Relaxed structures from a DFT study of these cases:
- tricarbonyl(trimethylenemethane)ruthenium adsorbed on a full inhibitor layer of acetic acid (bound by AcOH + OH* → C2H3O2* + H2O; 4.1 per nm²) on amorphous TiO2 with 4.1 OH per nm²
- the reaction Ru(tmm)(CO)3 → Ru(tmm)(CO)2* + CO (Ru(tmm)(CO)3 = tricarbonyl(trimethylenemethane)ruthenium) at a full inhibitor layer of acetic acid (bound by AcOH + OH* → C2H3O2* + H2O; 4.1 per nm²) on amorphous TiO2 with 4.1 OH per nm²
- the reaction [C2H3O2]* + Ru(tmm)(CO)3 → [C2H3O2]Ru(tmm)(CO)2* + CO (Ru(tmm)(CO)3 = tricarbonyl(trimethylenemethane)ruthenium) at a full inhibitor layer of acetic acid (bound by AcOH + OH* → C2H3O2* + H2O; 4.1 per nm²) on amorphous TiO2 with 4.1 OH per nm²
- tricarbonyl(trimethylenemethane)ruthenium adsorbed on a full inhibitor layer of acetic acid (bound by AcOH + OH* → C2H3O2* + H2O; 4.1 per nm²), less one molecule per cell, on amorphous TiO2 with 4.1 OH per nm²
- the reaction O-H* + Ru(tmm)(CO)3 → O-Ru(CO)3(tmm·H)* (Ru(tmm)(CO)3 = tricarbonyl(trimethylenemethane)ruthenium) at a full inhibitor layer of acetic acid (bound by AcOH + OH* → C2H3O2* + H2O; 4.1 per nm²), less one molecule per cell, on amorphous TiO2 with 4.1 OH per nm²
- the reaction Ru(tmm)(CO)3 → Ru(tmm)(CO)2* + CO (Ru(tmm)(CO)3 = tricarbonyl(trimethylenemethane)ruthenium) at a full inhibitor layer of acetic acid (bound by AcOH + OH* → C2H3O2* + H2O; 4.1 per nm²), less one molecule per cell, on amorphous TiO2 with 4.1 OH per nm²
- the reaction [C2H3O2]* + Ru(tmm)(CO)3 → [C2H3O2]Ru(tmm)(CO)2* + CO (Ru(tmm)(CO)3 = tricarbonyl(trimethylenemethane)ruthenium) at a full inhibitor layer of acetic acid (bound by AcOH + OH* → C2H3O2* + H2O; 4.1 per nm²), less one molecule per cell, on amorphous TiO2 with 4.1 OH per nm²

They can include metastable forms and reference structures, such as a clean host or a free molecule. Learned potentials proposed many of the starting structures, and made any amorphous part.

A slab (C10H16O80Ti36), relaxed in r2SCAN+rVV10 with the first 47 atoms held:
142
Lattice="13 0 0 -6.5 11.2583 0 0 0 27.5" pbc="T T F"
O 7.145 3.862 6
O -3.152 5.491 6.403
O 4.19 3.112 6.476
O 3.922 0.177 6.751
Ti 8.773 4.061 6.781
O -2.293 8.465 6.923
O 9.6 2.466 7.042
Ti 5.65 3.967 7.069
Ti -2.344 6.75 7.476
Ti 3.905 1.723 7.724
O 5.365 5.664 7.66
Ti -2.189 10.043 7.885
O -0.652 6.258 7.987
Ti 9.406 1.253 8.396
O 8.118 4.448 8.43
O 4.618 8.38 8.356
O 4.009 11.092 8.418
O 5.609 2.754 8.466
O 7.615 0.843 8.588
O 2.293 1.978 8.579
O -0.467 9.516 8.633
O -3.709 9.711 8.83
Ti 5.281 6.845 9.042
O 4.681 0.531 9.054
O -3.212 6.684 9.059
O 7.301 7.459 9.077
O 1.489 4.777 9.332
O 6.505 10.214 9.357
Ti 4.756 9.804 9.48
Ti 6.247 1.338 9.596
Ti 8.244 5.801 9.605
Ti 0.101 5.889 9.558
Ti -5.105 9.102 9.731
O 9.809 2.031 9.945
O 3.756 6.204 9.909
Ti 1.299 1.832 10.098
Ti 0.307 9.35 10.187
O 2.165 9.78 10.227
O -0.526 1.768 10.281
O 6.402 5.481 10.282
O 0.693 7.411 10.531
Ti 2.87 4.807 10.566
O -1.097 5.112 10.661
O 4.293 3.589 10.766
O 5.373 8.192 10.752
O -0.17 11.157 10.923
O 1.778 0.325 10.963
O 8.953 4.972 11.125
Ti 10.96 1.423 11.194
O 6.764 2.583 11.182
O 4.351 10.741 11.241
O 1.827 3.091 11.313
O -1.357 8.939 11.3
Ti 5.79 4.271 11.45
O -4.36 8.71 11.394
Ti -2.414 4.834 11.858
Ti 2.642 10.224 11.929
O 1.96 5.511 12.095
O 8.824 0.802 12.211
O 10.856 2.941 12.256
O 4.696 5.742 12.29
Ti 1.565 7.328 12.273
O 3.154 8.163 12.344
Ti -2.832 8.533 12.293
O 0.929 9.33 12.336
Ti 5.168 7.674 12.423
O -2.456 6.702 12.498
Ti 2.318 0.195 12.73
Ti -0.676 10.368 12.68
Ti 7.475 1.861 12.794
O -2.582 10.537 12.787
O 6.856 7.227 12.977
Ti 1.828 3.507 13.169
O 6.112 4.039 13.408
O 6.31 0.702 13.48
O 5.536 9.295 13.504
O 11.441 0.945 13.605
O 2.3 1.782 13.584
O 0.177 3.717 13.704
O -5.181 10.39 13.7
O -2.271 4.688 13.791
O -3.711 8.165 14.044
Ti 7.447 8.576 14.036
O 3.021 10.065 13.977
Ti -1.43 2.842 14.121
Ti 4.632 5.158 14.067
O 1.241 7.361 14.108
O -0.897 9.055 14.11
O 8.189 2.718 14.301
O 3.121 4.285 14.283
Ti -3.004 6.32 14.335
O 4.258 7.053 14.356
Ti 4.769 10.648 14.531
O 8.376 5.617 14.8
Ti 2.924 8.38 14.816
Ti 7.202 4.295 15.139
Ti -0.269 7.865 15.282
O 0.005 2.029 15.548
O -1.705 6.812 15.494
H 4.064 1.034 15.642
O 10.56 2.866 15.607
O 5.726 5.458 15.619
O 5.825 2.76 15.732
O 6.87 8.081 15.718
O 6.188 11.081 15.802
O 4.289 8.985 15.893
H -1.338 10.901 15.864
C 0.331 0.919 15.997
O 1.407 9.177 15.983
O 10.075 0.3 16.137
C 6.067 1.573 16.056
Ti 8.914 2.286 16.106
C 4.907 0.642 16.205
Ti 5.316 7.344 16.153
O 7.243 1.116 16.284
O 2.905 6.92 16.402
O 0.733 6.493 16.578
H -4.389 11.175 16.571
O 8.101 3.731 16.677
H 2.155 1.693 16.801
C 1.931 6.186 16.778
C 1.544 0.798 16.868
O -0.466 8.934 17.031
H 1.635 4.117 17.066
C 0.739 9.296 17.072
H 4.635 0.578 17.263
C 10.204 0.508 17.389
H 3.298 4.673 17.452
C 2.238 4.913 17.504
H 1.229 0.647 17.904
O 9.536 1.464 17.886
H 4.833 10.002 17.867
O 5.339 7.169 17.964
C 1.364 9.798 18.314
H 1.403 10.889 18.257
C 4.595 10.975 18.282
H 12.019 0.283 18.411
H 6.181 7.101 18.426
H 2.38 9.413 18.386
H 1.935 5.022 18.547
H 0.77 9.505 19.175
H 4.129 10.899 19.263

A slab (C10H16O80Ti36), relaxed in r2SCAN+rVV10 with the first 47 atoms held:
142
Lattice="13 0 0 -6.5 11.2583 0 0 0 27.5" pbc="T T F"
O 7.145 3.862 6
O -3.152 5.491 6.403
O 4.19 3.112 6.476
O 3.922 0.177 6.751
Ti 8.773 4.061 6.781
O -2.293 8.465 6.923
O 9.6 2.466 7.042
Ti 5.65 3.967 7.069
Ti -2.344 6.75 7.476
Ti 3.905 1.723 7.724
O 5.365 5.664 7.66
Ti -2.189 10.043 7.885
O -0.652 6.258 7.987
Ti 9.406 1.253 8.396
O 8.118 4.448 8.43
O 4.618 8.38 8.356
O 4.009 11.092 8.418
O 5.609 2.754 8.466
O 7.615 0.843 8.588
O 2.293 1.978 8.579
O -0.467 9.516 8.633
O -3.709 9.711 8.83
Ti 5.281 6.845 9.042
O 4.681 0.531 9.054
O -3.212 6.684 9.059
O 7.301 7.459 9.077
O 1.489 4.777 9.332
O 6.505 10.214 9.357
Ti 4.756 9.804 9.48
Ti 6.247 1.338 9.596
Ti 8.244 5.801 9.605
Ti 0.101 5.889 9.558
Ti -5.105 9.102 9.731
O 9.809 2.031 9.945
O 3.756 6.204 9.909
Ti 1.299 1.832 10.098
Ti 0.307 9.35 10.187
O 2.165 9.78 10.227
O -0.526 1.768 10.281
O 6.402 5.481 10.282
O 0.693 7.411 10.531
Ti 2.87 4.807 10.566
O -1.097 5.112 10.661
O 4.293 3.589 10.766
O 5.373 8.192 10.752
O -0.17 11.157 10.923
O 1.778 0.325 10.963
O 8.953 4.971 11.125
Ti 10.96 1.423 11.194
O 6.764 2.583 11.182
O 4.351 10.74 11.241
O 1.827 3.091 11.313
O -1.358 8.939 11.301
Ti 5.79 4.271 11.45
O -4.36 8.71 11.394
Ti -2.414 4.834 11.858
Ti 2.643 10.223 11.929
O 1.959 5.511 12.095
O 8.824 0.801 12.21
O 10.855 2.941 12.256
O 4.696 5.744 12.29
Ti 1.565 7.328 12.272
O 3.153 8.162 12.338
Ti -2.832 8.533 12.294
O 0.929 9.331 12.336
Ti 5.168 7.675 12.423
O -2.457 6.701 12.498
Ti 2.318 0.195 12.73
Ti -0.676 10.368 12.68
Ti 7.476 1.859 12.793
O -2.582 10.538 12.788
O 6.856 7.227 12.978
Ti 1.827 3.507 13.169
O 6.111 4.04 13.407
O 6.31 0.701 13.48
O 5.536 9.295 13.504
O 11.44 0.945 13.605
O 2.298 1.782 13.585
O 0.176 3.718 13.702
O -5.181 10.389 13.699
O -2.273 4.687 13.791
O -3.711 8.165 14.045
Ti 7.447 8.576 14.037
O 3.021 10.063 13.976
Ti -1.432 2.842 14.12
Ti 4.63 5.159 14.066
O 1.241 7.362 14.109
O -0.897 9.055 14.111
O 8.188 2.718 14.3
O 3.12 4.286 14.283
Ti -3.005 6.319 14.335
O 4.258 7.055 14.356
Ti 4.77 10.647 14.532
O 8.375 5.616 14.8
Ti 2.923 8.381 14.82
Ti 7.201 4.294 15.139
Ti -0.268 7.863 15.281
O 0.004 2.03 15.547
O -1.704 6.81 15.493
H 4.064 1.031 15.641
O 10.558 2.865 15.606
O 5.725 5.457 15.62
O 5.824 2.758 15.731
O 6.868 8.08 15.719
O 6.189 11.082 15.801
O 4.289 8.985 15.895
H -1.339 10.898 15.868
C 0.331 0.921 15.996
O 1.407 9.178 15.985
O 10.075 0.3 16.137
C 6.067 1.571 16.054
Ti 8.912 2.284 16.105
C 4.906 0.64 16.206
Ti 5.316 7.342 16.154
O 7.242 1.113 16.281
O 2.906 6.919 16.403
O 0.734 6.489 16.578
H -4.386 11.181 16.566
O 8.1 3.73 16.677
H 2.153 1.699 16.802
C 1.932 6.184 16.779
C 1.544 0.802 16.866
O -0.467 8.93 17.033
H 1.607 4.123 17.106
C 0.738 9.294 17.074
H 4.634 0.581 17.263
C 10.203 0.507 17.389
H 3.293 4.653 17.422
C 2.241 4.913 17.508
H 1.231 0.647 17.902
O 9.534 1.463 17.886
H 4.829 10 17.869
O 5.333 7.165 17.965
C 1.362 9.798 18.316
H 1.395 10.889 18.26
C 4.594 10.975 18.283
H 12.02 0.282 18.407
H 6.167 7.088 18.439
H 2.38 9.418 18.386
H 1.982 5.043 18.561
H 0.77 9.501 19.178
H 4.13 10.903 19.265

A slab (C17H22O83RuTi36), relaxed in r2SCAN+rVV10 with the first 47 atoms held:
159
Lattice="13 0 0 -6.5 11.2583 0 0 0 30" pbc="T T F"
O 7.145 3.862 6
O -3.152 5.491 6.403
O 4.19 3.112 6.476
O 3.922 0.177 6.751
Ti 8.773 4.061 6.781
O -2.293 8.465 6.923
O 9.6 2.466 7.042
Ti 5.65 3.967 7.07
Ti -2.344 6.75 7.475
Ti 3.905 1.723 7.724
O 5.365 5.664 7.66
Ti -2.189 10.043 7.885
O -0.652 6.258 7.987
Ti 9.406 1.253 8.396
O 8.118 4.448 8.43
O 4.618 8.38 8.356
O 4.009 11.092 8.418
O 5.609 2.754 8.466
O 7.615 0.843 8.588
O 2.293 1.978 8.579
O -0.467 9.516 8.633
O -3.709 9.711 8.83
Ti 5.281 6.845 9.042
O 4.681 0.531 9.054
O -3.212 6.684 9.059
O 7.301 7.459 9.077
O 1.489 4.777 9.332
O 6.505 10.214 9.357
Ti 4.756 9.804 9.48
Ti 6.247 1.338 9.596
Ti 8.244 5.801 9.605
Ti 0.101 5.889 9.558
Ti -5.105 9.102 9.731
O 9.809 2.031 9.945
O 3.756 6.204 9.909
Ti 1.299 1.832 10.098
Ti 0.307 9.35 10.187
O 2.165 9.78 10.227
O -0.526 1.768 10.281
O 6.402 5.481 10.282
O 0.693 7.411 10.531
Ti 2.87 4.807 10.566
O -1.097 5.112 10.661
O 4.293 3.589 10.766
O 5.373 8.192 10.752
O -0.17 11.157 10.923
O 1.778 0.325 10.963
O 8.953 4.955 11.118
Ti 10.96 1.404 11.183
O 6.764 2.588 11.184
O 4.361 10.73 11.242
O 1.822 3.09 11.313
O -1.354 8.936 11.306
O -4.387 8.707 11.402
Ti 5.783 4.283 11.458
Ti -2.415 4.81 11.848
Ti 2.654 10.159 11.928
O 1.951 5.503 12.101
O 8.832 0.749 12.234
O 3.147 8.142 12.186
O 10.866 2.912 12.259
O 4.677 5.755 12.289
Ti 1.569 7.331 12.287
Ti -2.845 8.523 12.273
O 0.928 9.322 12.338
Ti 5.147 7.686 12.424
O -2.463 6.688 12.47
Ti 2.325 0.206 12.733
Ti -0.683 10.363 12.688
Ti 7.484 1.82 12.762
O -2.588 10.521 12.784
O 6.828 7.22 12.984
Ti 1.831 3.518 13.167
O 6.099 4.09 13.415
O 6.288 0.705 13.472
O 5.537 9.303 13.516
O 11.416 0.917 13.644
O 2.331 1.799 13.579
O 0.18 3.696 13.726
O -5.182 10.421 13.713
O -2.278 4.671 13.777
O -3.692 8.167 14.019
Ti 7.452 8.59 14.009
O 3.028 9.941 14.025
Ti -1.432 2.825 14.121
Ti 4.605 5.219 14.079
O 1.266 7.393 14.147
O -0.861 9.102 14.154
O 8.175 2.717 14.261
O 3.117 4.306 14.286
Ti -2.998 6.319 14.304
O 4.206 7.09 14.362
Ti 4.754 10.622 14.556
O 8.383 5.622 14.797
Ti 2.931 8.355 15.022
Ti 7.185 4.315 15.091
Ti -0.253 7.87 15.29
O -1.674 6.792 15.436
O 0.008 2.002 15.568
O 10.552 2.855 15.604
O 5.735 5.469 15.633
H 4.01 1.076 15.664
O 5.798 2.779 15.722
O 6.948 8.135 15.69
H -1.4 10.928 15.828
O 6.143 11.064 15.856
C 0.302 0.894 16.039
C 6.033 1.587 16.034
Ti 8.886 2.281 16.046
O 4.312 8.954 16.032
O 10.006 0.299 16.145
C 4.864 0.665 16.196
O 7.205 1.115 16.246
O 1.409 9.153 16.151
Ti 5.43 7.343 16.253
O 2.889 6.788 16.5
O 8.086 3.724 16.643
O 0.691 6.481 16.599
H -4.414 11.155 16.601
H 1.337 4.023 16.736
C 1.864 6.069 16.75
C 1.499 0.755 16.932
H 2.1 1.66 16.921
H 3.066 4.317 17.089
O -0.542 8.913 17.058
C 0.645 9.31 17.169
H 4.621 0.581 17.26
C 2.05 4.668 17.252
C 10.109 0.521 17.398
O -3.604 7.868 17.386
O 9.445 1.491 17.874
O 5.702 7.201 17.95
H 4.691 10.004 17.921
H 1.164 0.545 17.952
H 5.379 4.474 17.985
C 8.53 7.601 18.068
H 1.81 4.638 18.318
H 1.228 11 18.259
C 4.481 10.996 18.312
H 11.922 0.281 18.409
C 1.153 9.921 18.417
H 7.663 4.336 18.634
H 2.15 9.535 18.628
H 4.22 5.441 18.922
C 5.03 4.718 18.988
H 0.473 9.719 19.239
H 4.025 10.968 19.3
H 4.639 3.802 19.445
Ru 7.181 7.192 19.409
C 7.464 4.896 19.54
C 6.134 5.203 19.869
C 6.766 8.99 19.879
H 8.221 4.827 20.312
O 6.606 10.05 20.277
C 8.504 7.202 20.72
C 5.853 6.137 20.9
H 4.826 6.465 21.012
O -3.684 7.217 21.528
H 6.434 6.132 21.814

A slab (C17H22O83RuTi36), relaxed in r2SCAN+rVV10 with the first 47 atoms held:
159
Lattice="13 0 0 -6.5 11.2583 0 0 0 30" pbc="T T F"
O 7.145 3.862 6
O -3.152 5.491 6.403
O 4.19 3.112 6.476
O 3.922 0.177 6.751
Ti 8.773 4.061 6.781
O -2.293 8.465 6.923
O 9.6 2.466 7.042
Ti 5.65 3.967 7.07
Ti -2.344 6.75 7.475
Ti 3.905 1.723 7.724
O 5.365 5.664 7.66
Ti -2.189 10.043 7.885
O -0.652 6.258 7.987
Ti 9.406 1.253 8.396
O 8.118 4.448 8.43
O 4.618 8.38 8.356
O 4.009 11.092 8.418
O 5.609 2.754 8.466
O 7.615 0.843 8.588
O 2.293 1.978 8.579
O -0.467 9.516 8.633
O -3.709 9.711 8.83
Ti 5.281 6.845 9.042
O 4.681 0.531 9.054
O -3.212 6.684 9.059
O 7.301 7.459 9.077
O 1.489 4.777 9.332
O 6.505 10.214 9.357
Ti 4.756 9.804 9.48
Ti 6.247 1.338 9.596
Ti 8.244 5.801 9.605
Ti 0.101 5.889 9.558
Ti -5.105 9.102 9.731
O 9.809 2.031 9.945
O 3.756 6.204 9.909
Ti 1.299 1.832 10.098
Ti 0.307 9.35 10.187
O 2.165 9.78 10.227
O -0.526 1.768 10.281
O 6.402 5.481 10.282
O 0.693 7.411 10.531
Ti 2.87 4.807 10.566
O -1.097 5.112 10.661
O 4.293 3.589 10.766
O 5.373 8.192 10.752
O -0.17 11.157 10.923
O 1.778 0.325 10.963
O 8.954 4.96 11.12
Ti 10.96 1.405 11.184
O 6.764 2.588 11.184
O 4.362 10.73 11.241
O 1.823 3.09 11.314
O -1.353 8.936 11.307
O -4.387 8.706 11.403
Ti 5.782 4.284 11.458
Ti -2.413 4.814 11.851
Ti 2.655 10.159 11.927
O 1.95 5.503 12.101
O 8.835 0.75 12.231
O 3.146 8.142 12.187
O 10.864 2.916 12.26
O 4.673 5.752 12.288
Ti 1.569 7.33 12.287
Ti -2.845 8.523 12.274
O 0.929 9.322 12.339
Ti 5.146 7.683 12.422
O -2.456 6.69 12.476
Ti 2.327 0.205 12.732
Ti -0.682 10.36 12.688
Ti 7.485 1.819 12.76
O -2.587 10.519 12.787
O 6.827 7.215 12.979
Ti 1.834 3.517 13.169
O 6.099 4.093 13.415
O 6.29 0.703 13.472
O 5.538 9.302 13.508
O 11.421 0.919 13.638
O 2.333 1.798 13.58
O 0.182 3.694 13.725
O -5.181 10.419 13.709
O -2.271 4.675 13.781
O -3.693 8.165 14.019
Ti 7.451 8.587 14.001
O 3.031 9.947 14.02
Ti -1.431 2.826 14.121
Ti 4.604 5.22 14.08
O 1.267 7.392 14.147
O -0.859 9.097 14.158
O 8.175 2.718 14.255
O 3.116 4.309 14.291
Ti -2.994 6.32 14.31
O 4.206 7.09 14.359
Ti 4.759 10.623 14.55
O 8.386 5.621 14.798
Ti 2.935 8.36 15.015
Ti 7.185 4.316 15.089
Ti -0.25 7.869 15.293
O -1.679 6.798 15.453
O 0.009 2.004 15.572
O 10.551 2.855 15.601
O 5.734 5.47 15.636
H 4.013 1.071 15.657
O 5.799 2.776 15.716
O 6.941 8.131 15.68
H -1.398 10.923 15.833
O 6.147 11.064 15.849
C 0.306 0.893 16.036
C 6.034 1.584 16.029
Ti 8.884 2.278 16.039
O 4.317 8.962 16.022
O 10.01 0.301 16.139
O 1.412 9.156 16.143
C 4.865 0.663 16.195
O 7.206 1.112 16.24
Ti 5.427 7.344 16.259
O 2.908 6.811 16.51
O 8.083 3.72 16.638
O 0.713 6.473 16.597
H -4.398 11.165 16.566
H 1.374 4.033 16.84
C 1.89 6.082 16.767
C 1.507 0.748 16.923
H 2.098 1.659 16.933
H 3.114 4.35 17.119
O -0.529 8.906 17.066
C 0.657 9.306 17.169
H 4.619 0.586 17.258
C 2.101 4.699 17.306
C 10.116 0.525 17.39
O -3.622 8.183 17.356
H 1.178 0.505 17.937
O 9.447 1.49 17.868
H 4.728 10.024 17.906
H 5.574 4.471 17.978
O 5.726 7.225 17.954
C -4.469 7.838 18.028
H 1.246 10.99 18.267
C 4.495 11.007 18.303
H 11.922 0.313 18.419
H 1.905 4.706 18.382
C 1.176 9.91 18.416
H 7.885 4.487 18.57
H 2.177 9.525 18.614
C 5.239 4.689 18.991
H 4.38 5.354 18.954
H 0.505 9.697 19.244
H 4.03 10.961 19.287
Ru 7.233 7.305 19.383
H 4.927 3.746 19.455
C 7.672 5.031 19.482
C 6.332 5.245 19.845
C 6.701 9.05 19.927
H 8.448 5.008 20.238
O 6.479 10.07 20.395
C 8.588 7.384 20.658
C 6.016 6.152 20.889
H 4.973 6.41 21.03
O -3.582 7.44 21.445
H 6.619 6.178 21.79

A slab (C10H16O80Ti36), relaxed in r2SCAN+rVV10 with the first 47 atoms held:
142
Lattice="13 0 0 -6.5 11.2583 0 0 0 27.5" pbc="T T F"
O 7.145 3.862 6
O -3.152 5.491 6.403
O 4.19 3.112 6.476
O 3.922 0.177 6.751
Ti 8.773 4.061 6.781
O -2.293 8.465 6.923
O 9.6 2.466 7.042
Ti 5.65 3.967 7.069
Ti -2.344 6.75 7.476
Ti 3.905 1.723 7.724
O 5.365 5.664 7.66
Ti -2.189 10.043 7.885
O -0.652 6.258 7.987
Ti 9.406 1.253 8.396
O 8.118 4.448 8.43
O 4.618 8.38 8.356
O 4.009 11.092 8.418
O 5.609 2.754 8.466
O 7.615 0.843 8.588
O 2.293 1.978 8.579
O -0.467 9.516 8.633
O -3.709 9.711 8.83
Ti 5.281 6.845 9.042
O 4.681 0.531 9.054
O -3.212 6.684 9.059
O 7.301 7.459 9.077
O 1.489 4.777 9.332
O 6.505 10.214 9.357
Ti 4.756 9.804 9.48
Ti 6.247 1.338 9.596
Ti 8.244 5.801 9.605
Ti 0.101 5.889 9.558
Ti -5.105 9.102 9.731
O 9.809 2.031 9.945
O 3.756 6.204 9.909
Ti 1.299 1.832 10.098
Ti 0.307 9.35 10.187
O 2.165 9.78 10.227
O -0.526 1.768 10.281
O 6.402 5.481 10.282
O 0.693 7.411 10.531
Ti 2.87 4.807 10.566
O -1.097 5.112 10.661
O 4.293 3.589 10.766
O 5.373 8.192 10.752
O -0.17 11.157 10.923
O 1.778 0.325 10.963
O 8.952 4.97 11.125
Ti 10.961 1.423 11.194
O 6.764 2.583 11.181
O 4.35 10.74 11.241
O 1.826 3.091 11.312
O -1.357 8.939 11.3
Ti 5.791 4.271 11.45
O -4.364 8.712 11.395
Ti -2.415 4.834 11.858
Ti 2.641 10.222 11.93
O 1.96 5.509 12.096
O 8.822 0.799 12.213
O 10.857 2.941 12.256
O 4.696 5.744 12.293
Ti 1.565 7.328 12.275
O 3.156 8.159 12.349
Ti -2.833 8.534 12.29
O 0.929 9.329 12.336
Ti 5.17 7.676 12.423
O -2.458 6.702 12.495
Ti 2.321 0.201 12.729
Ti -0.677 10.37 12.679
Ti 7.474 1.861 12.794
O -2.582 10.538 12.786
O 6.855 7.231 12.977
Ti 1.829 3.511 13.168
O 6.111 4.033 13.407
O 6.307 0.703 13.481
O 5.531 9.3 13.502
O 11.438 0.946 13.605
O 2.306 1.788 13.582
O 0.178 3.718 13.706
O -5.182 10.403 13.701
O -2.273 4.688 13.791
O -3.709 8.169 14.04
Ti 7.449 8.587 14.032
O 3.014 10.06 13.983
Ti -1.43 2.843 14.121
Ti 4.636 5.152 14.066
O 1.236 7.358 14.107
O -0.896 9.061 14.112
O 8.189 2.715 14.302
O 3.12 4.288 14.286
Ti -3.01 6.322 14.331
O 4.274 7.053 14.373
Ti 4.766 10.65 14.53
O 8.371 5.615 14.794
Ti 2.927 8.381 14.83
Ti 7.206 4.291 15.145
Ti -0.274 7.862 15.277
O 0.008 2.027 15.547
O -1.712 6.814 15.489
H 4.069 1.026 15.635
O 10.562 2.863 15.608
O 5.723 5.446 15.623
O 5.824 2.758 15.741
O 6.874 8.112 15.708
O 6.177 11.082 15.802
O 4.28 8.978 15.904
H -1.336 10.894 15.874
C 0.331 0.915 15.991
O 1.407 9.161 15.995
O 10.071 0.297 16.14
C 6.068 1.569 16.059
Ti 8.917 2.28 16.106
Ti 5.331 7.336 16.137
C 4.908 0.638 16.207
O 7.244 1.112 16.284
O 2.891 6.879 16.408
H -4.369 11.179 16.489
O 0.713 6.464 16.557
O 8.104 3.726 16.677
C 1.906 6.14 16.744
C 1.555 0.776 16.841
H 2.153 1.682 16.808
H 1.504 4.081 17.044
O -0.47 8.919 17.036
C 0.732 9.289 17.079
H 4.627 0.582 17.263
H 3.226 4.521 17.258
C 10.205 0.507 17.392
C 2.196 4.833 17.422
H 1.261 0.561 17.87
O 9.536 1.463 17.889
O 5.386 7.154 17.937
H 4.845 10.005 17.869
H 1.379 10.908 18.237
C 1.344 9.819 18.315
C 4.6 10.978 18.283
H 12.022 0.29 18.411
H 4.803 6.584 18.446
H 2.364 9.444 18.401
H 2.01 4.946 18.493
H 0.746 9.539 19.179
H 4.136 10.901 19.266

A slab (C17H22O83RuTi36), relaxed in r2SCAN+rVV10 with the first 47 atoms held:
159
Lattice="13 0 0 -6.5 11.2583 0 0 0 30" pbc="T T F"
O 7.145 3.862 6
O -3.152 5.491 6.403
O 4.19 3.112 6.476
O 3.922 0.177 6.751
Ti 8.773 4.061 6.781
O -2.293 8.465 6.923
O 9.6 2.466 7.042
Ti 5.65 3.967 7.07
Ti -2.344 6.75 7.475
Ti 3.905 1.723 7.724
O 5.365 5.664 7.66
Ti -2.189 10.043 7.885
O -0.652 6.258 7.987
Ti 9.406 1.253 8.396
O 8.118 4.448 8.43
O 4.618 8.38 8.356
O 4.009 11.092 8.418
O 5.609 2.754 8.466
O 7.615 0.843 8.588
O 2.293 1.978 8.579
O -0.467 9.516 8.633
O -3.709 9.711 8.83
Ti 5.281 6.845 9.042
O 4.681 0.531 9.054
O -3.212 6.684 9.059
O 7.301 7.459 9.077
O 1.489 4.777 9.332
O 6.505 10.214 9.357
Ti 4.756 9.804 9.48
Ti 6.247 1.338 9.596
Ti 8.244 5.801 9.605
Ti 0.101 5.889 9.558
Ti -5.105 9.102 9.731
O 9.809 2.031 9.945
O 3.756 6.204 9.909
Ti 1.299 1.832 10.098
Ti 0.307 9.35 10.187
O 2.165 9.78 10.227
O -0.526 1.768 10.281
O 6.402 5.481 10.282
O 0.693 7.411 10.531
Ti 2.87 4.807 10.566
O -1.097 5.112 10.661
O 4.293 3.589 10.766
O 5.373 8.192 10.752
O -0.17 11.157 10.923
O 1.778 0.325 10.963
O 8.954 4.962 11.12
Ti 10.96 1.407 11.187
O 6.767 2.587 11.178
O 4.359 10.729 11.24
O 1.826 3.091 11.308
O -1.355 8.935 11.304
O -4.378 8.707 11.399
Ti 5.786 4.275 11.452
Ti -2.414 4.816 11.852
Ti 2.653 10.168 11.93
O 1.952 5.505 12.1
O 8.827 0.751 12.231
O 3.153 8.137 12.215
O 10.848 2.919 12.258
O 4.679 5.76 12.296
Ti 1.569 7.332 12.288
Ti -2.84 8.525 12.279
O 0.93 9.319 12.337
Ti 5.15 7.689 12.421
O -2.465 6.692 12.483
Ti 2.328 0.21 12.728
Ti -0.681 10.36 12.689
Ti 7.479 1.824 12.767
O -2.586 10.523 12.788
O 6.841 7.233 12.969
Ti 1.815 3.52 13.163
O 6.083 4.056 13.401
O 6.288 0.701 13.472
O 5.527 9.3 13.518
O 11.406 0.917 13.623
O 2.309 1.798 13.578
O 0.159 3.708 13.684
O -5.19 10.415 13.686
O -2.281 4.678 13.784
O -3.703 8.169 14.027
Ti 7.455 8.596 13.996
O 3.019 9.952 14.027
Ti -1.447 2.827 14.123
Ti 4.601 5.182 14.069
O 1.275 7.394 14.15
O -0.864 9.083 14.143
O 8.167 2.708 14.266
O 3.099 4.302 14.294
Ti -3.013 6.314 14.315
O 4.238 7.081 14.402
Ti 4.756 10.637 14.558
O 8.364 5.609 14.777
Ti 2.9 8.371 15.011
Ti 7.186 4.284 15.091
Ti -0.267 7.862 15.3
O -0.031 2.033 15.525
O -1.7 6.807 15.458
H 4.014 1.03 15.634
O 10.525 2.85 15.596
O 5.72 5.45 15.61
O 5.785 2.76 15.703
O 6.908 8.113 15.684
O 6.167 11.089 15.822
H -1.386 10.899 15.854
C 0.3 0.936 16.006
C 6.024 1.57 16.022
O 4.321 8.945 16.015
O 10.033 0.279 16.142
Ti 8.877 2.267 16.084
Ti 5.391 7.336 16.134
O 1.415 9.164 16.148
C 4.864 0.643 16.191
O 7.2 1.108 16.24
O 2.879 6.839 16.507
O 8.06 3.715 16.645
O 0.689 6.473 16.594
H 2.148 1.71 16.714
C 1.868 6.125 16.825
H -4.488 11.176 16.756
C 1.493 0.864 16.902
H 2.939 4.3 17.036
O -0.536 8.911 17.049
H 8.717 6.637 17.241
C 0.65 9.307 17.172
H 4.606 0.589 17.252
C 10.128 0.494 17.4
H 1.219 4.22 17.532
C 2.121 4.827 17.529
H 1.159 0.891 17.942
O 9.445 1.457 17.867
O 5.575 6.965 17.943
H 4.715 9.987 17.943
H -3.437 8.082 18.01
C -4.04 7.192 18.141
H 5.243 6.1 18.239
H 1.213 10.979 18.299
C 4.501 10.982 18.318
H 11.947 0.26 18.408
C 1.156 9.896 18.43
H 7.93 4.777 18.64
H 2.423 5.036 18.558
H 2.159 9.522 18.631
C 5.319 4.067 18.739
O 5.594 2.996 18.947
H 0.481 9.664 19.25
H 4.056 10.965 19.311
C 9 6.495 19.382
C 8.116 5.385 19.517
Ru 7.162 7.442 19.478
C 7.132 9.308 19.521
O -5.726 10.443 19.696
H 8.051 4.888 20.478
C -3.967 7.353 20.541
H -3.383 8.266 20.49
C 6.006 7.237 20.952
H 8.972 6.898 21.523
O 5.385 7.115 21.915
